Relaxed structures: Fm-3m PbS(111) on F-43m InP(111)B

4 cells of PbS(111) on 4 of InP(111)B, with [1-10] along [10-1]; the film is strained by −1.0% and −1.0% in the plane and +1.2% along its normal. The learned potential PET-MAD placed the film on the substrate, for up to three pairs of terminations. DFT then relaxed up to 6 Å on each side of the interface, with the rest of the substrate held and the rest of the film rigid, and the same atoms of each slab alone.

The interface (28 In, 28 P, 28 Pb and 28 S atoms), relaxed in r2SCAN+rVV10:
112
Lattice="8.3241 0 0 -4.162 7.2089 0 0 0 60.48" pbc="T T F"
In 4.173 2.575 7.013
In -2.222 5.916 7.011
In 2.248 5.921 7.011
P 0.015 0.289 7.128
P -1.818 3.456 7.127
P 1.844 3.461 7.124
P 0.013 7.205 7.196
In 0.009 0.018 9.716
In -2.058 3.595 9.716
In 2.071 3.595 9.713
In 0.01 7.208 9.806
P 2.083 1.206 10.604
P 6.259 1.204 10.604
P 0.007 4.796 10.604
P 4.169 4.805 10.585
In 2.081 1.202 13.144
In 6.243 1.202 13.144
In 0 4.806 13.144
In 4.162 4.806 13.144
P 0 2.403 13.994
P 4.162 2.403 13.994
P -2.081 6.007 13.994
P 2.081 6.007 13.994
In 0 2.403 16.543
In 4.162 2.403 16.543
In -2.081 6.007 16.543
In 2.081 6.007 16.543
P 0 0 17.392
P 4.162 0 17.392
P -2.081 3.604 17.392
P 2.081 3.604 17.392
In 0 0 19.941
In 4.162 0 19.941
In -2.081 3.604 19.941
In 2.081 3.604 19.941
P 2.081 1.202 20.79
P 6.243 1.202 20.79
P 0 4.806 20.79
P 4.162 4.806 20.79
In 2.081 1.202 23.339
In 6.243 1.202 23.339
In 0 4.806 23.339
In 4.162 4.806 23.339
P -0.003 2.405 24.106
P 4.16 2.402 24.168
P -2.082 6.009 24.168
P 2.094 5.999 24.296
In -0.059 2.433 26.616
In 4.126 2.46 26.706
In -2.152 6.005 26.706
In 2.119 5.981 26.916
P 4.099 0.032 27.696
P 0.086 0.135 27.745
P 2.005 3.457 27.747
P 6.23 3.608 27.654
Pb 5.994 1.302 29.626
Pb -0.217 4.964 29.626
In 1.825 1.343 29.651
S 3.821 2.382 31.047
S -2.241 6.302 31.046
S -0.067 2.435 31.149
S 1.858 6.13 31.272
Pb 3.922 0.131 32.839
Pb 8.12 0.079 32.889
Pb 1.905 3.732 32.889
Pb 6.015 3.728 32.988
S 6.077 1.38 34.597
S -0.246 4.847 34.598
S 4.002 4.89 34.619
S 1.855 1.323 34.696
Pb -0.206 2.513 36.372
Pb 3.957 2.513 36.372
Pb -2.287 6.117 36.372
Pb 1.875 6.117 36.372
S 3.957 0.11 38.109
S 8.118 0.11 38.109
S 1.875 3.714 38.109
S 6.037 3.714 38.109
Pb 1.875 1.311 39.846
Pb 6.037 1.311 39.846
Pb -0.206 4.916 39.846
Pb 3.957 4.916 39.846
S -0.206 2.513 41.583
S 3.957 2.513 41.583
S -2.287 6.117 41.583
S 1.875 6.117 41.583
Pb 3.957 0.11 43.32
Pb 8.118 0.11 43.32
Pb 1.875 3.714 43.32
Pb 6.037 3.714 43.32
S 1.875 1.311 45.057
S 6.037 1.311 45.057
S -0.206 4.916 45.057
S 3.957 4.916 45.057
Pb -0.206 2.513 46.794
Pb 3.957 2.513 46.794
Pb -2.287 6.117 46.794
Pb 1.875 6.117 46.794
S 8.053 0.149 48.494
S 1.81 3.753 48.494
S 4.021 0.075 48.598
S 6.102 3.679 48.598
Pb 1.918 1.29 50.298
Pb 6.042 1.314 50.283
Pb -0.201 4.918 50.283
Pb 3.999 4.894 50.298
S 3.882 2.564 51.934
S -2.361 6.168 51.934
S -0.055 2.431 52.17
S 2.026 6.036 52.17
Pb 8.293 0.015 53.479
Pb 2.05 3.619 53.479

The strained slab of Fm-3m PbS(111) alone (28 Pb and 28 S atoms), relaxed in r2SCAN+rVV10:
56
Lattice="8.3241 0 0 -4.162 7.2089 0 0 0 38.4" pbc="T T F"
Pb 5.902 1.384 7.371
Pb -0.34 4.989 7.37
S -0.303 2.564 8.658
S 1.78 6.167 8.655
S 4.026 2.469 8.855
S -2.216 6.072 8.854
Pb 3.908 0.134 10.479
Pb 8.113 0.107 10.54
Pb 1.871 3.713 10.541
Pb 5.986 3.74 10.482
S 1.824 1.335 12.188
S 3.905 4.939 12.19
S 6.103 1.267 12.3
S -0.14 4.872 12.3
Pb -0.2 2.502 13.985
Pb 3.963 2.502 13.985
Pb -2.28 6.106 13.985
Pb 1.881 6.106 13.985
S 3.963 0.099 15.722
S 8.125 0.099 15.722
S 1.881 3.703 15.722
S 6.044 3.703 15.722
Pb 1.881 1.3 17.459
Pb 6.044 1.3 17.459
Pb -0.2 4.905 17.459
Pb 3.963 4.905 17.459
S -0.2 2.502 19.196
S 3.963 2.502 19.196
S -2.28 6.106 19.196
S 1.881 6.106 19.196
Pb 3.963 0.099 20.933
Pb 8.125 0.099 20.933
Pb 1.881 3.703 20.933
Pb 6.044 3.703 20.933
S 1.881 1.3 22.67
S 6.044 1.3 22.67
S -0.2 4.905 22.67
S 3.963 4.905 22.67
Pb -0.2 2.502 24.407
Pb 3.963 2.502 24.407
Pb -2.28 6.106 24.407
Pb 1.881 6.106 24.407
S 8.059 0.138 26.107
S 1.816 3.742 26.107
S 4.027 0.064 26.21
S 6.109 3.668 26.21
Pb 1.924 1.279 27.91
Pb 6.048 1.303 27.895
Pb -0.195 4.907 27.895
Pb 4.005 4.883 27.91
S 3.888 2.553 29.546
S -2.355 6.157 29.546
S -0.049 2.42 29.782
S 2.032 6.025 29.782
Pb 8.3 0.004 31.091
Pb 2.056 3.608 31.091

The interface (28 In, 28 P, 28 Pb and 28 S atoms), relaxed in r2SCAN+rVV10:
112
Lattice="8.3241 0 0 -4.162 7.2089 0 0 0 64" pbc="T T F"
P -2.079 6.01 7.397
In -2.077 3.839 8.965
In -3.952 7.098 8.972
In -0.203 7.091 8.972
P 6.247 1.202 9.555
In 2.088 3.614 9.856
P 2.087 1.191 10.146
P -0.014 4.817 10.145
P 4.189 4.822 10.147
In 6.242 1.203 12.335
In 2.081 1.203 12.671
In 0.002 4.806 12.671
In 4.161 4.806 12.672
P 0 2.403 13.431
P 4.162 2.403 13.431
P -2.081 6.007 13.431
P 2.081 6.007 13.431
In 0 2.403 15.98
In 4.162 2.403 15.98
In -2.081 6.007 15.98
In 2.081 6.007 15.98
P 0 0 16.83
P 4.162 0 16.83
P -2.081 3.604 16.83
P 2.081 3.604 16.83
In 0 0 19.378
In 4.162 0 19.378
In -2.081 3.604 19.378
In 2.081 3.604 19.378
P 2.081 1.202 20.228
P 6.243 1.202 20.228
P 0 4.806 20.228
P 4.162 4.806 20.228
In 2.081 1.202 22.777
In 6.243 1.202 22.777
In 0 4.806 22.777
In 4.162 4.806 22.777
P 0 2.403 23.626
P 4.162 2.403 23.626
P -2.081 6.007 23.626
P 2.081 6.007 23.626
In 0 2.372 26.181
In 4.154 2.402 26.18
In -2.102 6.014 26.182
In 2.104 6.015 26.181
P -2.063 3.606 27.02
P 2.057 3.612 27.049
P 0.003 7.185 27.02
P 4.165 7.201 27.056
In 4.205 0.346 29.532
In 5.955 3.38 29.532
In 2.396 3.411 29.571
In 4.16 7.199 29.625
P 2.074 1.148 30.638
P 4.194 4.823 30.639
P 6.3 1.159 30.68
Pb -2.057 5.978 32.842
Pb 4.176 2.378 32.862
S -2.021 3.554 34.267
S -3.961 7.075 34.342
S 0.062 7.158 34.267
S 2.237 3.497 34.422
Pb 2.17 1.131 35.971
Pb 6.383 1.103 35.961
Pb 0.151 4.701 35.981
Pb 4.252 4.739 35.972
S 0.083 2.335 37.73
S 2.166 5.944 37.73
S 4.35 2.277 37.796
S -1.914 5.893 37.835
Pb -1.955 3.514 39.453
Pb 2.207 3.514 39.453
Pb -4.036 7.119 39.453
Pb 0.126 7.119 39.453
S 2.207 1.111 41.19
S 6.369 1.111 41.19
S 0.126 4.716 41.19
S 4.288 4.716 41.19
Pb 0.126 2.313 42.926
Pb 4.288 2.313 42.926
Pb -1.955 5.918 42.926
Pb 2.207 5.918 42.926
S -1.955 3.514 44.663
S 2.207 3.514 44.663
S -4.036 7.119 44.663
S 0.126 7.119 44.663
Pb 2.207 1.111 46.401
Pb 6.369 1.111 46.401
Pb 0.126 4.716 46.401
Pb 4.288 4.716 46.401
S 0.126 2.313 48.138
S 4.288 2.313 48.138
S -1.955 5.918 48.138
S 2.207 5.918 48.138
Pb -1.955 3.514 49.875
Pb 2.207 3.514 49.875
Pb -4.036 7.119 49.875
Pb 0.126 7.119 49.875
S 6.303 1.151 51.575
S 0.06 4.755 51.575
S 2.272 1.077 51.678
S 4.353 4.681 51.678
Pb 0.168 2.292 53.378
Pb 4.292 2.316 53.363
Pb -1.951 5.92 53.363
Pb 2.249 5.896 53.378
S 2.132 3.565 55.014
S -4.111 7.17 55.014
S -1.805 3.433 55.25
S 0.276 7.037 55.25
Pb 6.544 1.017 56.559
Pb 0.301 4.621 56.559
